Relaxed structures from a DFT study of these cases:
- a 2-atom Ag cluster on bare NiSi(010), in the setting Pnma, whose b is the shortest axis
- a single Ag adatom on bare NiSi(010), in the setting Pnma, whose b is the shortest axis
- a 3-atom Ag cluster on bare NiSi(010), in the setting Pnma, whose b is the shortest axis

They can include metastable forms and reference structures, such as a clean host or a free molecule. Learned potentials proposed many of the starting structures, and made any amorphous part.

A slab (AgNi40Si40), relaxed in r2SCAN+rVV10 with the first 32 atoms held:
81
Lattice="10.1792 0 0 0 11.0949 0 0 0 25.1" pbc="T T F"
Si 4.181 0.468 2
Si 9.271 0.468 2
Si 1.636 2.305 2
Si 6.726 2.305 2
Ni 5.048 3.819 2
Ni 10.138 3.819 2
Ni 2.504 4.502 2
Ni 7.593 4.502 2
Si 4.181 6.016 2
Si 9.271 6.016 2
Si 1.636 7.853 2
Si 6.726 7.853 2
Ni 5.048 9.367 2
Ni 10.138 9.367 2
Ni 2.504 10.049 2
Ni 7.593 10.049 2
Ni 2.586 1.046 3.674
Ni 7.676 1.046 3.674
Ni 0.041 1.728 3.674
Ni 5.131 1.728 3.674
Si 3.453 3.242 3.674
Si 8.543 3.242 3.674
Si 0.908 5.079 3.674
Si 5.998 5.079 3.674
Ni 2.586 6.593 3.674
Ni 7.676 6.593 3.674
Ni 0.041 7.276 3.674
Ni 5.131 7.276 3.674
Si 3.453 8.79 3.674
Si 8.543 8.79 3.674
Si 0.908 10.627 3.674
Si 5.998 10.627 3.674
Si 4.181 5.858 5.205
Si 9.276 5.878 5.223
Si 1.631 7.998 5.207
Si 6.733 8.007 5.214
Ni 10.101 9.441 5.33
Si 4.163 0.565 5.429
Si 9.252 0.551 5.408
Si 1.614 2.22 5.407
Si 6.712 2.206 5.435
Ni 5.028 3.728 5.386
Ni 10.118 3.744 5.357
Ni 2.47 4.404 5.359
Ni 7.57 4.413 5.363
Ni 5.023 9.463 5.358
Ni 2.484 10.129 5.369
Ni 7.572 10.135 5.382
Ni 2.587 6.602 6.645
Ni 7.684 6.622 6.678
Ni 0.05 7.264 6.697
Ni 5.136 7.259 6.652
Si 0.891 5.141 6.935
Si 5.982 5.157 6.922
Si 3.437 8.708 6.911
Si 8.549 8.742 6.95
Si 0.887 10.534 7.137
Ni 2.525 1.093 7.195
Ni 0.013 1.681 7.171
Si 3.42 3.299 7.187
Si 8.598 3.311 7.171
Si 6.013 10.569 7.182
Ni 7.646 1.096 7.253
Ni 5.061 1.672 7.268
Ni 7.559 4.901 8.521
Ni 5.009 8.954 8.532
Si 6.676 2.732 8.62
Ni 4.964 4.144 8.573
Ni 10.05 4.22 8.635
Ni 2.461 4.967 8.563
Si 4.301 6.381 8.6
Si 9.32 6.438 8.646
Si 1.733 7.447 8.605
Si 6.824 7.512 8.609
Ni 10.12 8.96 8.596
Ni 2.425 9.662 8.591
Ni 7.532 9.735 8.605
Si 4.093 0.028 8.689
Si 9.236 0.088 8.755
Si 1.581 2.801 8.759
Ag 1.315 0.588 9.796

A slab (AgNi40Si40), relaxed in RPBE with the first 32 atoms held:
81
Lattice="10.1792 0 0 0 11.0949 0 0 0 25.1" pbc="T T F"
Si 4.181 0.468 2
Si 9.271 0.468 2
Si 1.636 2.305 2
Si 6.726 2.305 2
Ni 5.048 3.819 2
Ni 10.138 3.819 2
Ni 2.504 4.502 2
Ni 7.593 4.502 2
Si 4.181 6.016 2
Si 9.271 6.016 2
Si 1.636 7.853 2
Si 6.726 7.853 2
Ni 5.048 9.367 2
Ni 10.138 9.367 2
Ni 2.504 10.049 2
Ni 7.593 10.049 2
Ni 2.586 1.046 3.674
Ni 7.676 1.046 3.674
Ni 0.041 1.728 3.674
Ni 5.131 1.728 3.674
Si 3.453 3.242 3.674
Si 8.543 3.242 3.674
Si 0.908 5.079 3.674
Si 5.998 5.079 3.674
Ni 2.586 6.593 3.674
Ni 7.676 6.593 3.674
Ni 0.041 7.276 3.674
Ni 5.131 7.276 3.674
Si 3.453 8.79 3.674
Si 8.543 8.79 3.674
Si 0.908 10.627 3.674
Si 5.998 10.627 3.674
Si 4.194 5.901 5.303
Si 9.285 5.921 5.316
Si 1.642 7.958 5.305
Si 6.741 7.96 5.31
Ni 5.022 3.72 5.447
Ni 10.114 3.74 5.425
Ni 2.475 4.403 5.427
Ni 7.567 4.417 5.416
Ni 10.103 9.445 5.4
Ni 5.023 9.459 5.417
Ni 2.478 10.138 5.433
Ni 7.567 10.14 5.449
Si 4.178 0.599 5.515
Si 9.26 0.589 5.494
Si 1.624 2.18 5.494
Si 6.722 2.169 5.526
Ni 2.608 6.606 6.835
Ni 5.153 7.257 6.844
Ni 7.702 6.621 6.865
Ni 0.069 7.262 6.878
Si 0.905 5.092 7.077
Si 5.993 5.101 7.071
Si 3.452 8.768 7.063
Si 8.556 8.789 7.092
Ni 2.542 1.083 7.349
Ni 0.019 1.699 7.318
Si 3.429 3.34 7.321
Si 8.575 3.368 7.293
Si 0.886 10.498 7.279
Si 6.009 10.511 7.312
Ni 7.655 1.094 7.413
Ni 5.082 1.673 7.419
Ni 4.963 4.141 8.811
Ni 10.055 4.193 8.84
Ni 7.544 4.939 8.795
Ni 2.452 4.975 8.822
Ni 5.006 8.922 8.805
Ni 2.424 9.686 8.819
Ni 7.539 9.743 8.831
Si 4.137 0.054 8.91
Si 6.711 2.713 8.856
Si 4.341 6.398 8.861
Si 9.371 6.444 8.9
Si 1.775 7.442 8.855
Si 6.868 7.485 8.872
Ni 10.106 8.935 8.85
Si 9.285 0.118 8.954
Si 1.609 2.739 8.952
Ag 1.312 0.59 10.223

A slab (Ag2Ni40Si40), relaxed in r2SCAN+rVV10 with the first 32 atoms held:
82
Lattice="10.1792 0 0 0 11.0949 0 0 0 25.1" pbc="T T F"
Si 4.181 0.468 2
Si 9.271 0.468 2
Si 1.636 2.305 2
Si 6.726 2.305 2
Ni 5.048 3.819 2
Ni 10.138 3.819 2
Ni 2.504 4.502 2
Ni 7.593 4.502 2
Si 4.181 6.016 2
Si 9.271 6.016 2
Si 1.636 7.853 2
Si 6.726 7.853 2
Ni 5.048 9.367 2
Ni 10.138 9.367 2
Ni 2.504 10.049 2
Ni 7.593 10.049 2
Ni 2.586 1.046 3.674
Ni 7.676 1.046 3.674
Ni 0.041 1.728 3.674
Ni 5.131 1.728 3.674
Si 3.453 3.242 3.674
Si 8.543 3.242 3.674
Si 0.908 5.079 3.674
Si 5.998 5.079 3.674
Ni 2.586 6.593 3.674
Ni 7.676 6.593 3.674
Ni 0.041 7.276 3.674
Ni 5.131 7.276 3.674
Si 3.453 8.79 3.674
Si 8.543 8.79 3.674
Si 0.908 10.627 3.674
Si 5.998 10.627 3.674
Si 4.177 0.325 5.209
Si 9.28 0.308 5.209
Si 1.639 2.447 5.22
Si 6.726 2.465 5.198
Ni 5.009 3.908 5.343
Ni 2.467 9.971 5.33
Ni 10.115 3.915 5.362
Ni 2.481 4.578 5.376
Ni 7.577 4.594 5.381
Si 4.153 6.097 5.401
Si 9.257 6.126 5.448
Si 1.617 7.762 5.426
Si 6.708 7.765 5.42
Ni 5.027 9.291 5.366
Ni 10.117 9.274 5.386
Ni 7.567 9.95 5.364
Ni 7.684 1.063 6.632
Ni 2.591 1.058 6.688
Ni 0.049 1.696 6.673
Ni 5.14 1.719 6.651
Si 3.449 3.174 6.94
Si 8.532 3.163 6.912
Si 0.912 10.667 6.947
Si 5.99 10.707 6.915
Ni 5.086 7.246 7.143
Si 3.446 8.886 7.148
Si 0.935 5.025 7.18
Si 5.96 5.011 7.151
Ni 2.561 6.643 7.21
Ni 7.605 6.655 7.244
Si 8.537 8.85 7.202
Ni 10.175 7.223 7.299
Ni 10.101 3.422 8.525
Si 9.404 0.803 8.614
Si 4.247 0.916 8.62
Si 1.681 1.885 8.639
Si 6.858 1.92 8.592
Ni 5.024 3.353 8.585
Ni 2.409 4.105 8.619
Ni 7.508 4.156 8.576
Ni 10.081 9.669 8.608
Ni 4.952 9.802 8.604
Ni 2.479 10.466 8.591
Ni 7.56 10.517 8.551
Si 9.199 5.59 8.695
Si 4.121 5.517 8.76
Si 1.621 8.234 8.777
Si 6.646 8.375 8.766
Ag 6.384 6.169 9.841
Ag 3.896 7.726 9.833

A slab (Ag2Ni40Si40), relaxed in RPBE with the first 32 atoms held:
82
Lattice="10.1792 0 0 0 11.0949 0 0 0 25.1" pbc="T T F"
Si 4.181 0.468 2
Si 9.271 0.468 2
Si 1.636 2.305 2
Si 6.726 2.305 2
Ni 5.048 3.819 2
Ni 10.138 3.819 2
Ni 2.504 4.502 2
Ni 7.593 4.502 2
Si 4.181 6.016 2
Si 9.271 6.016 2
Si 1.636 7.853 2
Si 6.726 7.853 2
Ni 5.048 9.367 2
Ni 10.138 9.367 2
Ni 2.504 10.049 2
Ni 7.593 10.049 2
Ni 2.586 1.046 3.674
Ni 7.676 1.046 3.674
Ni 0.041 1.728 3.674
Ni 5.131 1.728 3.674
Si 3.453 3.242 3.674
Si 8.543 3.242 3.674
Si 0.908 5.079 3.674
Si 5.998 5.079 3.674
Ni 2.586 6.593 3.674
Ni 7.676 6.593 3.674
Ni 0.041 7.276 3.674
Ni 5.131 7.276 3.674
Si 3.453 8.79 3.674
Si 8.543 8.79 3.674
Si 0.908 10.627 3.674
Si 5.998 10.627 3.674
Si 4.188 0.372 5.31
Si 9.29 0.358 5.31
Si 1.648 2.398 5.317
Si 6.739 2.42 5.301
Ni 5.015 3.909 5.417
Ni 10.113 3.909 5.417
Ni 2.478 4.581 5.441
Ni 7.573 4.6 5.439
Ni 5.023 9.287 5.431
Ni 2.467 9.973 5.4
Ni 7.569 9.953 5.43
Si 4.166 6.131 5.482
Si 9.274 6.158 5.534
Si 1.625 7.728 5.503
Si 6.722 7.731 5.5
Ni 10.11 9.27 5.455
Ni 7.702 1.066 6.836
Ni 2.614 1.06 6.883
Ni 0.068 1.7 6.868
Ni 5.16 1.721 6.853
Si 3.457 3.225 7.087
Si 8.546 3.226 7.069
Si 0.919 10.623 7.096
Si 5.997 10.653 7.066
Si 0.918 4.963 7.301
Si 5.978 4.972 7.292
Ni 2.564 6.627 7.34
Ni 5.097 7.251 7.294
Si 3.432 8.915 7.278
Si 8.545 8.891 7.331
Ni 7.628 6.645 7.378
Ni 0.011 7.218 7.456
Si 6.885 1.921 8.849
Ni 5.017 3.377 8.836
Ni 10.095 3.388 8.801
Ni 2.425 4.15 8.832
Ni 7.516 4.173 8.822
Ni 4.956 9.744 8.816
Ni 10.084 9.663 8.835
Ni 2.47 10.48 8.846
Ni 7.55 10.506 8.805
Si 9.428 0.825 8.871
Si 4.3 0.895 8.874
Si 1.746 1.897 8.898
Si 4.155 5.618 8.932
Si 9.241 5.616 8.926
Si 6.676 8.29 8.946
Si 1.663 8.202 8.973
Ag 6.379 6.16 10.264
Ag 3.826 7.735 10.297

A slab (Ag3Ni40Si40), relaxed in r2SCAN+rVV10 with the first 32 atoms held:
83
Lattice="10.1792 0 0 0 11.0949 0 0 0 25.1" pbc="T T F"
Si 4.181 0.468 2
Si 9.271 0.468 2
Si 1.636 2.305 2
Si 6.726 2.305 2
Ni 5.048 3.819 2
Ni 10.138 3.819 2
Ni 2.504 4.502 2
Ni 7.593 4.502 2
Si 4.181 6.016 2
Si 9.271 6.016 2
Si 1.636 7.853 2
Si 6.726 7.853 2
Ni 5.048 9.367 2
Ni 10.138 9.367 2
Ni 2.504 10.049 2
Ni 7.593 10.049 2
Ni 2.586 1.046 3.674
Ni 7.676 1.046 3.674
Ni 0.041 1.728 3.674
Ni 5.131 1.728 3.674
Si 3.453 3.242 3.674
Si 8.543 3.242 3.674
Si 0.908 5.079 3.674
Si 5.998 5.079 3.674
Ni 2.586 6.593 3.674
Ni 7.676 6.593 3.674
Ni 0.041 7.276 3.674
Ni 5.131 7.276 3.674
Si 3.453 8.79 3.674
Si 8.543 8.79 3.674
Si 0.908 10.627 3.674
Si 5.998 10.627 3.674
Si 4.185 5.858 5.207
Si 9.271 5.853 5.197
Si 1.643 8.02 5.196
Si 6.721 8.007 5.203
Ni 7.553 4.407 5.344
Ni 5.011 9.457 5.333
Ni 10.102 9.46 5.344
Si 4.164 0.576 5.444
Si 9.246 0.554 5.413
Si 1.622 2.201 5.441
Si 6.697 2.21 5.423
Ni 5.024 3.732 5.381
Ni 10.119 3.731 5.374
Ni 2.476 4.397 5.368
Ni 2.485 10.146 5.388
Ni 7.568 10.131 5.386
Ni 2.596 6.621 6.635
Ni 7.681 6.604 6.635
Ni 0.055 7.26 6.626
Ni 5.136 7.257 6.664
Si 5.99 5.142 6.933
Si 0.9 5.158 6.913
Si 3.459 8.735 6.929
Si 8.545 8.705 6.919
Ni 7.639 1.081 7.188
Ni 10.168 1.685 7.184
Si 3.455 3.296 7.205
Si 8.521 3.314 7.162
Si 5.97 10.546 7.161
Si 0.887 10.555 7.166
Ni 2.536 1.105 7.278
Ni 5.091 1.677 7.263
Ni 2.471 4.966 8.539
Ni 4.962 4.198 8.614
Ni 10.034 4.219 8.59
Ni 7.564 4.988 8.575
Si 4.271 6.426 8.628
Si 9.375 6.448 8.601
Si 6.793 7.411 8.606
Si 1.778 7.476 8.597
Ni 5.018 8.939 8.583
Ni 10.123 8.887 8.57
Ni 7.493 9.622 8.591
Ni 2.439 9.707 8.598
Si 1.566 2.819 8.775
Si 6.703 2.813 8.792
Si 9.195 11.031 8.803
Si 4.128 0.068 8.854
Ag 1.292 0.618 9.85
Ag 6.421 0.602 9.829
Ag 8.97 2.142 9.891

A slab (Ag3Ni40Si40), relaxed in RPBE with the first 32 atoms held:
83
Lattice="10.1792 0 0 0 11.0949 0 0 0 25.1" pbc="T T F"
Si 4.181 0.468 2
Si 9.271 0.468 2
Si 1.636 2.305 2
Si 6.726 2.305 2
Ni 5.048 3.819 2
Ni 10.138 3.819 2
Ni 2.504 4.502 2
Ni 7.593 4.502 2
Si 4.181 6.016 2
Si 9.271 6.016 2
Si 1.636 7.853 2
Si 6.726 7.853 2
Ni 5.048 9.367 2
Ni 10.138 9.367 2
Ni 2.504 10.049 2
Ni 7.593 10.049 2
Ni 2.586 1.046 3.674
Ni 7.676 1.046 3.674
Ni 0.041 1.728 3.674
Ni 5.131 1.728 3.674
Si 3.453 3.242 3.674
Si 8.543 3.242 3.674
Si 0.908 5.079 3.674
Si 5.998 5.079 3.674
Ni 2.586 6.593 3.674
Ni 7.676 6.593 3.674
Ni 0.041 7.276 3.674
Ni 5.131 7.276 3.674
Si 3.453 8.79 3.674
Si 8.543 8.79 3.674
Si 0.908 10.627 3.674
Si 5.998 10.627 3.674
Si 4.198 5.914 5.31
Si 9.283 5.909 5.302
Si 1.653 7.966 5.301
Si 6.733 7.953 5.307
Ni 5.021 3.731 5.448
Ni 10.116 3.73 5.435
Ni 2.479 4.406 5.427
Ni 7.558 4.413 5.415
Ni 5.014 9.451 5.403
Ni 10.106 9.456 5.413
Ni 7.564 10.133 5.45
Si 4.177 0.604 5.519
Si 9.259 0.585 5.49
Si 1.635 2.172 5.518
Si 6.709 2.18 5.499
Ni 2.481 10.149 5.452
Ni 2.617 6.62 6.844
Ni 0.074 7.263 6.844
Ni 7.705 6.604 6.852
Ni 5.161 7.258 6.874
Si 0.911 5.105 7.066
Si 6.001 5.094 7.086
Si 3.47 8.785 7.085
Si 8.552 8.762 7.075
Ni 7.646 1.075 7.329
Ni 0.005 1.695 7.323
Si 3.453 3.351 7.32
Si 8.524 3.354 7.292
Si 0.902 10.515 7.293
Si 5.963 10.507 7.289
Ni 2.552 1.102 7.418
Ni 5.099 1.687 7.393
Ni 4.968 4.167 8.832
Ni 10.044 4.183 8.816
Ni 2.46 4.966 8.805
Ni 7.556 4.963 8.835
Ni 5.015 8.934 8.846
Ni 10.116 8.912 8.829
Ni 2.445 9.731 8.829
Ni 7.507 9.689 8.81
Si 4.317 6.422 8.894
Si 9.415 6.435 8.867
Si 6.853 7.439 8.869
Si 1.807 7.476 8.857
Si 9.242 0.036 8.951
Si 4.17 0.106 9.034
Si 6.716 2.724 8.96
Si 1.6 2.755 8.96
Ag 1.29 0.617 10.259
Ag 6.345 0.601 10.297
Ag 8.91 2.167 10.313
